Relaxed surfaces of ScY2C2 (P-3m1)

Miller indices refer to the conventional cell with roughly a = 3.5 Å, c = 9.2 Å. A slab's termination, or an adsorbate's site, needn't be the most stable one. Unless it was free, the lattice is the bulk crystal's, which may come from another functional.

A (0001) slab (4 C, 2 Sc and 4 Y atoms), relaxed in r2SCAN+D4:
10
Lattice="3.5191 0 0 -1.7596 3.0476 0 0 0 29.4852" pbc="T T F"
Y 1.76 1.016 7.703
C 0 2.032 8.819
Sc 0 0 10.307
C 1.76 1.016 11.68
Y 0 2.032 12.894
Y 1.76 1.016 16.591
C 0 2.032 17.805
Sc 0 0 19.178
C 1.76 1.016 20.666
Y 0 2.032 21.782
